Relaxed structures from a DFT study of the gas-phase reaction Hf(CH3)2Cp2 + SiH3OH → Hf(OSiH3)(CH3)Cp2 + CH4; second reactant: a molecular model of a lone silanol, in its smallest model, surface modeled: silica

They can include metastable forms and fragments. Learned potentials proposed many of the starting structures.

A free molecule (11 C, 16 H, 1 Hf, 1 O and 1 Si atoms, singlet), relaxed in ωB97X-D3(BJ):
30
pbc="F F F"
Hf 0.09 -0.042 0.135
C 0.817 -1.985 1.027
H 1.919 -1.998 1.078
H 0.512 -2.835 0.391
H 0.442 -2.192 2.045
C -1.904 -1.152 -0.941
H -1.704 -1.895 -1.713
C -2.055 0.242 -1.15
H -2 0.754 -2.111
C -2.262 0.853 0.11
H -2.421 1.916 0.288
C -2.233 -0.164 1.1
H -2.364 -0.023 2.173
C -2.022 -1.403 0.446
H -1.948 -2.375 0.929
C 1.706 1.904 0.198
H 2.126 2.218 -0.757
C 0.484 2.354 0.756
H -0.165 3.122 0.335
C 0.285 1.665 1.986
H -0.555 1.799 2.666
C 1.365 0.773 2.164
H 1.501 0.086 2.998
C 2.24 0.915 1.052
H 3.15 0.342 0.876
O 0.939 -0.26 -1.636
Si 1.002 -0.579 -3.22
H 1.755 -1.836 -3.482
H -0.37 -0.737 -3.789
H 1.67 0.532 -3.955
